Relaxed point defects in Ca2Bi2O5 (P-1)

Each is one defect in a periodic cell, named by the atoms that it adds and removes. Nearby atoms may have rearranged, and its site needn't be the most stable one. Unless it was free, the lattice is the bulk crystal's, which may come from another functional.

Pd in place of one Bi atom (Bi11Ca12O30Pd, charge -2, atomic moments summing to 1 μB), loosely relaxed in r2SCAN:
54
Lattice="10.1091 0.0398 0.0247 -0.621 10.1467 0.0039 -4.7666 -3.4631 8.723" pbc="T T T"
Bi 2.599 5.747 0.11
O 6.133 9.349 0.074
Ca 8.453 0.946 0.231
O 7.453 6.615 0.214
O 3.409 7.786 0.526
O 8.733 3.963 0.715
O 0.436 0.804 1.261
Ca 5.352 1.075 1.293
Ca -0.647 6.441 1.385
Ca 1.84 2.582 1.602
Bi 6.042 7.888 1.587
O 0.686 8.248 1.829
O 1.947 5.07 1.998
O 7.427 1.447 2.335
O 4.037 2.621 2.424
O 7.959 8.355 2.444
Pd 2.813 8.777 2.378
O 5.588 -0.678 2.877
Bi 0.308 -0.455 2.951
Ca -1.621 3.33 2.966
Bi 4.495 4.572 3.062
O -0.831 5.439 3.481
O 6.508 4.358 3.641
O 0.939 2.699 3.779
O 2.365 -0.231 3.877
Bi 7.085 0.317 4.114
Ca 1.247 5.092 4.196
Ca 3.425 1.667 4.525
Bi -2.346 6.438 4.637
O 3.778 4.086 4.996
O -1.812 2.348 5.091
O 5.564 1.328 5.2
Bi 0.191 2.141 5.668
O 2.181 6.621 5.688
Ca 6.328 3.447 5.79
Bi 4.418 7.136 5.751
O -0.752 7.385 5.802
Bi 1.998 -1.524 6.028
O -3.09 -1.993 6.126
O 0.613 4.083 6.284
O -2.645 5.257 6.424
O 2.826 1.247 6.712
O 4.148 -1.415 6.773
Bi -1.451 -1.174 7.139
Ca 2.71 4.567 7.14
Ca 5.156 0.591 7.385
Ca -0.612 5.63 7.446
O 4.404 6.055 7.532
O -4.075 2.803 8.085
O 1.671 -1.312 8.225
O -2.9 0.01 8.263
Ca -3.667 5.909 8.542
O -1.325 -2.631 8.633
Bi 2.093 1.02 8.657

Pd in place of one Bi atom (Bi11Ca12O30Pd, atomic moments summing to 0.9 μB), loosely relaxed in r2SCAN:
54
Lattice="10.1091 0.0398 0.0247 -0.621 10.1467 0.0039 -4.7666 -3.4631 8.723" pbc="T T T"
Bi 2.526 5.663 0.136
O 6.196 9.315 0.074
Ca 8.441 0.921 0.215
O 7.445 6.57 0.257
O 8.71 3.908 0.706
O 3.493 7.925 0.724
O 0.431 0.78 1.246
Ca 5.321 1.133 1.282
Ca -0.6 6.427 1.419
Ca 1.828 2.586 1.615
Bi 6.154 7.892 1.595
O 0.918 8.274 1.847
O 1.836 5.038 2.009
O 7.362 1.421 2.339
O 8.175 8.39 2.296
Pd 2.846 8.795 2.348
O 4.029 2.677 2.423
O 5.404 -0.687 2.797
Bi 0.333 -0.458 2.918
Ca -1.671 3.315 2.964
Bi 4.497 4.623 3.06
O -0.834 5.409 3.516
O 2.628 -0.229 3.669
O 6.497 4.398 3.69
O 0.99 2.57 3.847
Bi 6.988 0.363 4.142
Ca 1.25 5.02 4.244
Ca 3.383 1.773 4.542
Bi -2.333 6.402 4.667
O -1.867 2.211 5.048
O 3.742 4.134 4.978
O 5.504 1.369 5.214
Bi 0.15 2.089 5.72
O 2.131 6.606 5.714
Ca 6.324 3.452 5.82
Bi 4.397 7.131 5.755
O -0.744 7.397 5.857
Bi 1.986 -1.555 6.019
O -3.127 -2.045 6.262
O 0.581 4.033 6.314
O -2.577 5.226 6.444
O 2.763 1.265 6.703
O 4.113 -1.431 6.783
Bi -1.43 -1.189 7.13
Ca 2.72 4.52 7.148
Ca 5.113 0.567 7.376
Ca -0.548 5.649 7.474
O 4.388 6.029 7.513
O 1.615 -1.395 8.127
O -4.107 2.788 8.108
O -2.861 0.13 8.272
Ca -3.69 5.977 8.465
O -1.344 -2.609 8.663
Bi 2.08 1.014 8.661

Pd in place of one Bi atom (Bi11Ca12O30Pd, charge +2, atomic moments summing to 0.9 μB), loosely relaxed in r2SCAN:
54
Lattice="10.1091 0.0398 0.0247 -0.621 10.1467 0.0039 -4.7666 -3.4631 8.723" pbc="T T T"
O 6.167 9.453 0.049
Bi 2.36 5.576 0.118
Ca 8.458 0.975 0.198
O 7.231 6.632 0.458
O 8.609 3.983 0.713
O 4.037 7.585 1.058
O 0.432 0.78 1.216
Ca 5.337 1.2 1.328
Ca -0.607 6.308 1.436
Ca 1.843 2.562 1.643
Bi 6.212 8.108 1.566
O 1.103 8.231 1.662
O 1.648 4.993 1.982
Pd 3.051 8.707 2.277
O 7.374 1.387 2.388
O 4.044 2.739 2.425
O 8.102 8.427 2.462
Bi 0.549 -0.517 2.808
O 5.498 -0.858 2.877
Ca -1.702 3.334 2.959
Bi 4.491 4.673 3.085
O 2.772 -0.1 3.31
O -0.856 5.401 3.556
O 6.49 4.446 3.707
O 1.029 2.462 3.891
Bi 7.178 0.443 4.267
Ca 1.23 4.976 4.252
Ca 3.392 1.808 4.547
Bi -2.367 6.352 4.695
O -1.869 2.216 5.048
O 3.768 4.131 4.996
O 5.519 1.322 5.177
O 2.073 6.58 5.712
Bi 0.168 2.06 5.765
Ca 6.258 3.447 5.83
Bi 4.336 7.128 5.77
O -0.748 7.385 5.897
Bi 1.912 -1.628 6.019
O 0.589 4.002 6.324
O -3.152 -2.282 6.506
O -2.545 5.15 6.468
O 4.047 -1.413 6.769
O 2.744 1.489 6.78
Ca 2.742 4.401 7.126
Bi -1.448 -1.263 7.166
Ca 5.034 0.58 7.363
Ca -0.525 5.634 7.441
O 4.274 6.015 7.522
O 1.566 -1.313 8.106
O -4.267 2.706 8.065
O -2.914 0.094 8.262
Ca -3.75 6.115 8.314
O -1.277 -2.658 8.724
Bi 1.961 0.978 8.66

As in place of one O atom (AsBi12Ca12O29, charge -1), loosely relaxed in r2SCAN:
54
Lattice="10.1091 0.0398 0.0247 -0.621 10.1467 0.0039 -4.7666 -3.4631 8.723" pbc="T T T"
Bi 2.518 5.682 0.129
O 7.464 6.578 0.098
O 6.171 9.356 0.084
Ca 8.465 0.869 0.319
O 3.273 8.177 0.59
O 8.701 3.968 0.747
O 0.469 0.545 1.076
Ca 5.371 0.989 1.333
Ca 2.176 2.052 1.369
Ca -0.64 6.37 1.367
Bi 6.192 7.872 1.552
O 0.793 8.086 1.898
O 1.903 5.502 2.111
O 8.064 8.405 2.301
O 7.366 1.453 2.357
O 4.192 2.645 2.403
Bi 2.847 8.205 2.641
O 5.648 -0.775 2.913
Bi 0.417 -0.415 2.931
O 2.752 0.028 2.962
Ca -1.844 3.392 3.01
Bi 4.399 4.589 3.112
O -0.969 5.5 3.487
As 0.772 2.401 3.675
O 6.418 4.564 3.727
Bi 7.113 0.35 4.191
Ca 1.086 5.225 4.242
Ca 3.458 1.65 4.525
Bi -2.421 6.496 4.624
O 3.822 3.991 5.054
O 5.531 1.255 5.235
O -2.058 2.336 5.294
O 2.215 6.651 5.679
Bi 4.499 7.124 5.829
O -0.778 7.505 5.791
Ca 6.16 3.516 5.855
Bi -0.065 2.256 6.038
Bi 2.082 -1.488 6.112
O -3.186 -1.727 6.234
O 0.522 4.263 6.337
O -2.655 5.333 6.403
O 2.812 0.986 6.691
O 4.151 -1.514 6.931
Bi -1.363 -1.121 7.068
Ca 2.668 4.594 7.068
Ca 5.216 0.477 7.417
Ca -0.606 5.815 7.458
O 4.473 5.899 7.48
O 1.568 -1.464 8.133
O -4.119 2.775 8.086
O -2.769 0.131 8.431
Ca -3.633 5.72 8.524
O -1.326 -2.585 8.574
Bi 2.083 1.022 8.649

As in place of one O atom (AsBi12Ca12O29, charge +1), loosely relaxed in r2SCAN:
54
Lattice="10.1091 0.0398 0.0247 -0.621 10.1467 0.0039 -4.7666 -3.4631 8.723" pbc="T T T"
O 3.556 0.716 0.078
Bi 2.504 5.76 0.077
O 6.167 9.257 0.105
Ca 8.413 0.867 0.219
O 7.44 6.577 0.302
O 3.166 7.853 0.615
O 8.678 4.055 0.692
O 0.366 0.698 1.165
Ca 5.394 1.121 1.403
Ca -0.596 6.37 1.414
Ca 1.896 2.341 1.563
Bi 6.214 7.885 1.663
O 1.8 5.104 1.92
O 0.744 8.188 1.933
O 7.427 1.556 2.258
O 4.101 2.784 2.337
O 8.096 8.398 2.442
Bi 2.858 8.4 2.713
O 5.48 -0.679 2.83
Bi 0.317 -0.403 2.907
Ca -1.662 3.402 2.932
O 2.621 0.172 3.019
Bi 4.503 4.713 3
O -0.821 5.5 3.601
O 6.516 4.642 3.693
O 0.916 2.612 3.762
Bi 7.057 0.495 4.163
Ca 1.271 4.942 4.208
Ca 3.36 1.848 4.436
Bi -2.28 6.482 4.717
O 3.696 4.194 4.896
O -1.911 2.348 5.044
O 5.459 1.495 5.116
Bi 0.107 2.07 5.643
O 2.119 6.52 5.728
Ca 6.278 3.552 5.779
Bi 4.348 6.906 5.84
Bi 2.065 -1.618 6.001
O -0.637 7.485 6.016
O 0.544 3.977 6.313
O -2.586 5.298 6.456
As -3.224 -1.362 6.558
O 2.722 1.373 6.67
O 4.083 -1.521 6.812
Ca 2.662 4.392 7.149
Ca 4.951 0.713 7.302
Bi -0.821 -1.182 7.466
Ca -0.55 5.599 7.529
O 4.359 5.809 7.581
O -4.128 2.806 8.04
O 1.605 -1.473 8.063
O -3.22 -0.314 8.131
Ca -3.674 5.879 8.524
Bi 2.045 1.081 8.652

As in place of one O atom (AsBi12Ca12O29, charge +3), loosely relaxed in r2SCAN:
54
Lattice="10.1091 0.0398 0.0247 -0.621 10.1467 0.0039 -4.7666 -3.4631 8.723" pbc="T T T"
O 6.066 9.289 0.036
Bi 2.581 5.83 0.137
O 7.335 6.544 0.237
Ca 8.469 0.743 0.267
O 3.124 7.956 0.615
O 8.668 4.069 0.725
O 0.472 0.682 1.179
Ca 5.365 1.177 1.254
Ca -0.715 6.363 1.4
Bi 6.169 7.925 1.595
Ca 1.906 2.489 1.735
O 1.972 5.083 1.969
O 0.731 8.091 2.08
O 7.37 1.458 2.331
O 8.081 8.487 2.258
O 4.141 2.726 2.425
O 5.436 -0.601 2.764
Bi 2.876 8.393 2.763
Bi 0.34 -0.415 2.935
Ca -1.635 3.335 2.923
Bi 4.543 4.678 2.974
O 2.61 0.14 3.088
O -0.867 5.447 3.52
O 6.562 4.594 3.696
O 0.925 2.708 3.784
Bi 6.99 0.409 4.124
Ca 1.226 5.089 4.188
Ca 3.407 1.822 4.487
Bi -2.368 6.412 4.567
O 3.802 4.293 4.948
O -1.903 2.263 5.024
O 5.484 1.405 5.209
Bi 0.114 2.18 5.646
O 2.245 6.576 5.709
Ca 6.336 3.487 5.755
Bi 4.36 6.674 5.81
O -0.589 7.455 5.764
Bi 2.368 -1.458 6.092
O 0.465 4.125 6.252
O -2.721 5.405 6.441
O 2.743 1.128 6.671
O 4.412 -1.557 6.787
Bi -0.749 -1.016 6.752
Ca 2.547 4.426 7.159
Ca 5.001 0.698 7.39
Ca -0.626 5.696 7.424
As -3.023 -1.917 7.556
O 4.294 5.748 7.633
O 1.791 -1.465 8.101
O -4.062 2.905 8.121
O -3.215 -0.319 8.271
O -1.398 -2.324 8.463
Ca -3.811 5.426 8.592
Bi 2.018 0.996 8.668

As in place of one O atom (AsBi12Ca12O29, atomic moments summing to 0.6 μB), loosely relaxed in r2SCAN:
54
Lattice="10.1091 0.0398 0.0247 -0.621 10.1467 0.0039 -4.7666 -3.4631 8.723" pbc="T T T"
O 3.426 0.887 0.05
Bi 2.582 5.684 0.112
O 6.193 9.198 0.095
Ca 8.401 0.805 0.16
O 7.49 6.535 0.449
O 3.185 8.138 0.621
O 8.806 3.997 0.681
O 0.347 0.704 1.108
Ca 5.364 1.112 1.304
Ca -0.477 6.302 1.414
Ca 1.986 2.214 1.585
Bi 6.174 7.881 1.695
O 0.687 8.222 1.916
O 1.934 5.444 2.081
O 7.409 1.561 2.184
O 4.138 2.723 2.387
O 7.988 8.518 2.524
Bi 2.815 8.417 2.669
O 5.487 -0.626 2.821
Bi 0.289 -0.366 2.878
Ca -1.611 3.346 2.927
O 2.592 0.204 3.012
Bi 4.554 4.657 2.985
O -0.766 5.427 3.553
O 0.941 2.599 3.74
O 6.538 4.524 3.716
Bi 7.054 0.468 4.065
Ca 1.301 4.903 4.232
Ca 3.43 1.796 4.482
Bi -2.257 6.422 4.686
O 3.662 4.182 4.875
O -1.831 2.327 5.049
O 5.52 1.447 5.167
Bi 0.161 2.023 5.629
Bi 4.153 6.738 5.725
Ca 6.375 3.483 5.817
O 1.929 6.448 5.869
Bi 1.952 -1.651 6.028
O -0.716 7.489 5.964
As -3.289 -1.685 6.08
O 0.586 3.909 6.346
O -2.518 5.25 6.444
O 4.065 -1.609 6.747
O 2.864 1.457 6.742
Ca 2.693 4.224 7.216
Ca 5.165 0.565 7.334
Bi -1.122 -1.035 7.375
Ca -0.481 5.627 7.462
O 4.36 5.727 7.518
O 1.613 -1.455 8.084
O -4.044 2.78 8.061
O -2.817 0.143 8.46
Ca -3.643 5.857 8.471
Bi 2.155 1.023 8.677

As in place of one O atom (AsBi12Ca12O29, charge +2, atomic moments summing to 0.8 μB), loosely relaxed in r2SCAN:
54
Lattice="10.1091 0.0398 0.0247 -0.621 10.1467 0.0039 -4.7666 -3.4631 8.723" pbc="T T T"
O 6.049 9.317 0.026
Bi 2.59 5.756 0.137
O 7.29 6.553 0.129
Ca 8.446 0.763 0.29
O 3.141 7.894 0.618
O 8.655 4.084 0.73
O 0.401 0.727 1.233
Ca 5.294 1.189 1.208
Ca -0.764 6.392 1.324
Bi 6.133 7.894 1.528
Ca 1.904 2.428 1.771
O 2.003 5.067 1.998
O 0.725 8.072 2.036
O 8.038 8.445 2.233
O 7.317 1.492 2.307
O 4.128 2.71 2.461
O 5.397 -0.613 2.721
Bi 2.865 8.352 2.761
Bi 0.318 -0.452 2.928
Ca -1.628 3.324 2.918
Bi 4.513 4.655 3.064
O 2.575 0.089 3.167
O -0.885 5.45 3.437
O 6.57 4.56 3.693
O 0.938 2.736 3.836
Bi 6.941 0.411 4.071
Ca 1.193 5.187 4.171
Ca 3.392 1.799 4.531
Bi -2.372 6.381 4.538
O -1.897 2.264 5.029
O 3.872 4.178 5.032
O 5.476 1.367 5.241
Bi 0.108 2.325 5.718
O 2.368 6.593 5.675
O -0.577 7.397 5.698
Ca 6.299 3.473 5.778
Bi 4.488 6.805 5.933
Bi 2.362 -1.448 6.112
Bi -0.733 -0.828 6.225
O 0.442 4.315 6.206
O -2.734 5.382 6.419
O 2.76 1.017 6.667
O 4.398 -1.53 6.864
Ca 2.552 4.537 7.103
Ca 5.053 0.65 7.438
Ca -0.686 5.79 7.454
As -2.711 -1.871 7.578
O 4.326 5.782 7.7
O 1.797 -1.457 8.127
O -4.055 2.824 8.12
O -3.088 -0.298 8.315
Bi 2.002 0.961 8.646
Ca -3.743 5.525 8.625
O -1.581 -2.663 8.728

Si in place of one O atom (Bi12Ca12O29Si, charge -2), loosely relaxed in r2SCAN:
54
Lattice="10.1091 0.0398 0.0247 -0.621 10.1467 0.0039 -4.7666 -3.4631 8.723" pbc="T T T"
Ca 8.396 0.857 0.025
O 6.187 9.224 0.07
O 7.627 6.544 0.267
O 3.24 7.943 0.503
O 9.027 3.896 0.725
O 1.499 0.875 1.061
Ca 5.574 0.959 1.326
Ca 1.197 3.131 1.432
Ca -0.478 6.306 1.437
Bi 6.077 7.705 1.541
O 1.826 5.335 1.878
O 0.606 8.222 1.955
Si 2.669 0.684 2.16
O 3.656 1.973 2.211
O 7.549 1.395 2.29
Bi -0.274 -0.431 2.622
O 7.858 8.002 2.632
Bi 2.812 8.392 2.589
O 5.708 -0.852 2.847
Ca -1.7 3.366 3.035
Bi 4.582 5.063 3.004
O 0.563 2.886 3.54
O -0.791 5.465 3.562
O 2.126 0.407 3.681
O 6.59 4.646 3.699
Ca 1.294 5.033 4.243
Bi 7.162 0.254 4.268
Ca 3.483 1.975 4.594
Bi -2.299 6.472 4.654
O 3.776 4.182 4.88
O 5.554 1.4 5.089
O -1.877 2.308 5.149
Bi 0.188 1.873 5.4
Ca 6.321 3.52 5.722
O 2.165 6.575 5.786
Bi 4.433 7.171 5.777
O -3.142 -1.574 5.96
Bi 1.819 -1.632 6.003
O -0.624 7.256 5.969
O 0.753 3.829 6.244
O -2.583 5.241 6.468
O 3.031 1.411 6.736
O 4.096 -1.398 6.796
Ca 2.812 4.418 7.105
Bi -1.396 -1.211 7.248
Ca 5.195 0.533 7.169
Ca -0.453 5.392 7.315
O 4.433 6.024 7.559
O -4.027 3.003 8.017
O 1.622 -1.533 8.137
O -2.895 0.25 8.146
Ca -3.675 5.505 8.475
Bi 2.304 1.008 8.637
Bi -2.128 2.261 8.653

Si in place of one O atom (Bi12Ca12O29Si), loosely relaxed in r2SCAN:
54
Lattice="10.1091 0.0398 0.0247 -0.621 10.1467 0.0039 -4.7666 -3.4631 8.723" pbc="T T T"
O 6.17 9.305 0.042
Ca 8.429 0.879 0.107
O 7.631 6.574 0.239
O 3.283 7.888 0.475
O 9.014 3.897 0.7
O 1.08 0.707 1.335
Ca 5.542 1.074 1.356
Ca -0.459 6.252 1.371
Ca 1.255 3.107 1.488
Bi 6.155 7.782 1.484
O 1.847 5.327 1.872
Si 2.582 0.578 2.091
O 3.398 1.974 2.099
O 0.62 8.155 2.054
O 7.633 1.348 2.272
O 7.964 8.264 2.444
Bi 2.951 8.322 2.556
O 5.668 -0.77 2.829
Bi 0.038 -0.558 2.996
Ca -1.669 3.339 3.027
Bi 4.598 4.996 2.986
O -0.8 5.451 3.501
O 0.647 2.849 3.643
O 2.179 0.249 3.679
O 6.613 4.618 3.685
Bi 7.142 0.237 4.216
Ca 1.293 5.107 4.225
Ca 3.434 1.98 4.539
Bi -2.332 6.423 4.58
O 3.784 4.194 4.88
O 5.549 1.393 4.978
O -1.867 2.338 5.154
Bi 0.176 2.071 5.554
Ca 6.314 3.505 5.703
O 2.171 6.57 5.79
Bi 4.461 7.113 5.835
O -0.652 7.318 5.835
O -3.252 -1.552 5.933
Bi 1.891 -1.637 6.055
O 0.7 3.968 6.291
O -2.624 5.306 6.417
O 3.038 1.403 6.697
O 4.088 -1.446 6.818
Ca 5.209 0.486 7.107
Ca 2.81 4.48 7.095
Bi -1.496 -1.262 7.187
Ca -0.484 5.547 7.326
O 4.437 6.027 7.664
O -3.961 3.008 8.011
O 1.621 -1.493 8.163
O -2.921 0.208 8.17
Ca -3.658 5.405 8.465
Bi 2.33 1.025 8.614
Bi -2.1 2.209 8.65

Si in place of one O atom (Bi12Ca12O29Si, charge +2), loosely relaxed in r2SCAN:
54
Lattice="10.1091 0.0398 0.0247 -0.621 10.1467 0.0039 -4.7666 -3.4631 8.723" pbc="T T T"
Bi 2.534 5.768 0.109
O 6.206 9.233 0.114
Ca 8.479 0.769 0.194
O 0.761 1.049 0.274
O 7.336 6.508 0.39
O 8.644 3.997 0.685
O 3.141 7.86 0.663
Ca 5.448 1.145 1.246
Ca -0.703 6.429 1.472
Ca 1.981 2.392 1.709
Bi 6.119 7.871 1.691
O 2.045 5.029 2.009
O 0.672 8.203 2.01
O 7.464 1.396 2.345
O 4.185 2.715 2.39
O 7.998 8.226 2.596
Bi 2.778 8.5 2.739
O 5.424 -0.58 2.813
Ca -1.599 3.317 2.924
Bi 4.565 4.683 2.856
Bi 0.154 -0.388 3.001
O 2.516 0.265 2.975
O -0.797 5.412 3.536
O 6.567 4.605 3.686
O 0.896 2.631 3.759
Bi 6.991 0.423 4.184
Ca 1.267 4.951 4.238
Ca 3.381 1.822 4.44
Bi -2.301 6.381 4.591
O 3.757 4.393 4.839
O -1.905 2.243 5.017
O 5.453 1.487 5.176
Bi 0.12 2.013 5.651
Ca 6.391 3.512 5.748
Bi 4.299 6.591 5.67
O 2.194 6.584 5.77
Bi 1.884 -1.583 5.889
O -0.555 7.329 5.943
O 0.564 3.972 6.293
O -2.601 5.287 6.439
O 2.717 1.498 6.685
O 4.962 -1.446 6.815
Bi -1.196 -1.373 7.105
Ca 2.618 4.259 7.225
Ca 4.898 0.997 7.363
Ca -0.549 5.554 7.518
O 4.37 5.712 7.509
Si -3.785 -1.514 7.684
O 1.886 -1.417 7.991
O -4.117 2.924 8.144
O -3.28 -0.037 8.193
Ca -3.62 5.639 8.528
Bi 1.999 0.975 8.632
O -1.096 -2.804 8.659

Si in place of one O atom (Bi12Ca12O29Si, charge +4), loosely relaxed in r2SCAN:
54
Lattice="10.1091 0.0398 0.0247 -0.621 10.1467 0.0039 -4.7666 -3.4631 8.723" pbc="T T T"
Bi 7.052 4.414 0.087
O 6.264 9.157 0.264
O 7.527 6.439 0.498
O 8.994 3.785 0.741
O 3.727 -0.299 0.807
O 1.283 0.846 1.198
Ca 5.824 0.85 1.501
Ca 1.069 3.138 1.519
Ca -0.539 6.34 1.546
Si 2.827 0.688 1.748
Bi 6.227 7.781 1.826
O 0.697 8.267 1.829
O 1.753 5.412 1.91
O 3.58 2.133 2.066
O 8.399 0.974 2.194
O -1.955 8.125 2.624
Bi 4.388 4.214 2.691
Bi 2.636 8.014 2.669
Bi -0.044 -0.296 2.894
O 5.825 -0.814 3.103
Ca -1.616 3.126 3.066
O 2.78 -0.064 3.239
O 6.285 3.61 3.154
O -0.855 5.256 3.588
O 0.806 2.613 3.808
Ca 1.305 5.047 4.293
Bi 7.123 0.197 4.554
Ca 3.306 1.703 4.619
O 3.685 4.048 4.653
Bi -2.149 6.427 4.727
O 2.153 7.249 4.654
O 5.473 1.341 5.182
O -1.903 2.408 5.249
Ca 6.23 3.492 5.613
Bi 4.453 7.274 5.591
Bi 0.116 2.259 5.804
O -0.62 7.372 5.871
Bi 1.771 -1.341 6.018
O -3.351 -1.466 6.069
O 0.796 4.213 6.376
O -2.514 5.229 6.481
O 3.961 -1.46 6.655
O 2.891 1.404 6.839
Ca 5.086 0.48 7.226
Bi -1.482 -1.168 7.267
Ca 2.912 4.125 7.268
O 4.303 6.021 7.299
Ca -0.403 5.782 7.53
O -4.24 3.102 7.989
O 1.556 -1.76 8.095
O -2.888 0.383 8.212
Ca -3.813 5.596 8.31
Ca 3.682 -2.673 8.631
Bi -2.395 2.358 8.614

Si in place of one O atom (Bi12Ca12O29Si, charge -1, atomic moments summing to 0.7 μB), loosely relaxed in r2SCAN:
54
Lattice="10.1091 0.0398 0.0247 -0.621 10.1467 0.0039 -4.7666 -3.4631 8.723" pbc="T T T"
Ca 8.423 0.891 0.11
O 6.196 9.266 0.072
O 7.618 6.548 0.241
O 3.266 7.93 0.506
O 9.028 3.886 0.714
O 1.332 0.817 1.104
Ca 5.531 1.016 1.322
Ca -0.475 6.261 1.39
Ca 1.268 3.125 1.47
Bi 6.105 7.721 1.502
O 1.844 5.346 1.877
O 0.603 8.183 1.958
Si 2.603 0.644 2.113
O 3.519 1.983 2.164
O 7.512 1.424 2.281
O 7.892 8.029 2.576
Bi 2.873 8.38 2.58
O 5.685 -0.819 2.837
Bi -0.132 -0.551 2.814
Ca -1.686 3.361 3.028
Bi 4.588 5.04 3.007
O -0.791 5.46 3.532
O 0.602 2.883 3.594
O 2.076 0.347 3.651
O 6.603 4.645 3.698
Bi 7.137 0.251 4.215
Ca 1.298 5.089 4.231
Ca 3.452 1.958 4.565
Bi -2.304 6.444 4.627
O 3.784 4.167 4.884
O 5.551 1.38 5.027
O -1.865 2.322 5.142
Bi 0.191 2.011 5.487
Ca 6.32 3.507 5.711
O 2.185 6.568 5.785
Bi 4.455 7.14 5.833
O -3.206 -1.528 5.948
O -0.617 7.273 5.925
Bi 1.86 -1.638 6.019
O 0.725 3.912 6.279
O -2.591 5.253 6.452
O 3.038 1.381 6.711
O 4.098 -1.431 6.829
Ca 5.222 0.489 7.139
Ca 2.816 4.459 7.106
Bi -1.434 -1.22 7.194
Ca -0.467 5.477 7.339
O 4.426 6.024 7.645
O -3.989 3 8.009
O 1.628 -1.512 8.145
O -2.886 0.24 8.164
Ca -3.661 5.465 8.464
Bi 2.326 0.992 8.621
Bi -2.106 2.248 8.652

Si in place of one O atom (Bi12Ca12O29Si, charge +1, atomic moments summing to 0.7 μB), loosely relaxed in r2SCAN:
54
Lattice="10.1091 0.0398 0.0247 -0.621 10.1467 0.0039 -4.7666 -3.4631 8.723" pbc="T T T"
Bi 2.524 5.777 0.078
O 6.185 9.201 0.113
Ca 8.498 0.697 0.186
O 0.78 1.053 0.241
O 7.318 6.487 0.435
O 8.656 4.035 0.706
O 3.135 7.868 0.675
Ca 5.437 1.207 1.266
Ca -0.697 6.422 1.474
Ca 1.987 2.397 1.694
Bi 6.105 7.863 1.697
O 1.992 5.038 1.959
O 0.675 8.205 2.019
O 7.463 1.411 2.348
O 4.152 2.78 2.424
O 7.989 8.229 2.593
Bi 4.599 4.808 2.725
O 5.424 -0.552 2.796
Bi 2.784 8.524 2.755
Ca -1.601 3.333 2.924
Bi 0.159 -0.375 2.995
O 2.516 0.298 2.974
O -0.778 5.422 3.552
O 0.873 2.647 3.739
O 6.579 4.663 3.673
Bi 7.002 0.414 4.173
Ca 1.295 4.938 4.217
Ca 3.41 1.896 4.448
Bi -2.302 6.385 4.594
O -1.915 2.25 5.015
O 3.844 4.255 5.085
O 5.469 1.455 5.171
Bi 0.116 2.016 5.638
Bi 4.319 6.387 5.644
Ca 6.325 3.518 5.707
O 2.206 6.55 5.717
Bi 1.927 -1.634 5.918
O -0.535 7.327 5.959
O 0.544 3.973 6.285
O -2.626 5.28 6.442
O 2.737 1.594 6.686
O 4.945 -1.406 6.806
Bi -1.197 -1.365 7.093
Ca 2.629 4.163 7.22
Ca 4.889 1.001 7.358
Ca -0.553 5.556 7.529
O 4.315 5.69 7.591
Si -3.806 -1.5 7.651
O 1.924 -1.502 8.011
O -4.141 2.949 8.128
O -3.267 -0.032 8.168
Ca -3.647 5.621 8.53
Bi 1.991 0.972 8.638
O -1.09 -2.781 8.663

Si in place of one O atom (Bi12Ca12O29Si, charge +3, atomic moments summing to 0.7 μB), loosely relaxed in r2SCAN:
54
Lattice="10.1091 0.0398 0.0247 -0.621 10.1467 0.0039 -4.7666 -3.4631 8.723" pbc="T T T"
Bi 2.566 5.792 0.115
O 6.176 9.208 0.094
Ca 8.425 0.711 0.19
O 0.683 1.02 0.402
O 7.326 6.518 0.417
O 8.655 4.037 0.685
O 3.168 7.873 0.669
Ca 5.437 1.164 1.264
Ca -0.688 6.43 1.444
Ca 2.001 2.453 1.723
Bi 6.129 7.89 1.696
O 0.682 8.244 1.943
O 2.073 5.044 2.01
O 7.494 1.359 2.343
O 4.197 2.734 2.409
O 8.041 8.319 2.513
Bi 2.802 8.512 2.742
O 5.407 -0.568 2.817
Bi 0.201 -0.398 2.945
Ca -1.58 3.309 2.901
Bi 4.575 4.702 2.86
O 2.513 0.268 2.984
O -0.788 5.424 3.516
O 0.888 2.654 3.734
O 6.582 4.594 3.688
Bi 7.01 0.409 4.187
Ca 1.275 4.973 4.227
Ca 3.407 1.824 4.444
Bi -2.327 6.341 4.552
O 3.758 4.433 4.843
O -1.888 2.23 5.006
O 5.477 1.471 5.173
Bi 0.138 2.039 5.626
Ca 6.416 3.493 5.748
Bi 4.311 6.587 5.689
O 2.193 6.621 5.791
O -0.588 7.381 5.914
Bi 1.865 -1.618 5.978
O 0.56 3.973 6.282
O -2.581 5.294 6.411
O 2.749 1.555 6.7
O 4.873 -1.479 6.913
Bi -1.309 -1.411 7.109
Ca 2.629 4.223 7.222
Ca 4.922 0.995 7.367
Ca -0.541 5.568 7.505
O 4.373 5.698 7.52
Si -3.879 -1.567 7.785
O 1.875 -1.449 8.049
O -4.081 2.925 8.135
O -3.295 -0.101 8.235
Ca -3.602 5.641 8.495
Bi 2.013 1.003 8.635
O -1.12 -2.791 8.68
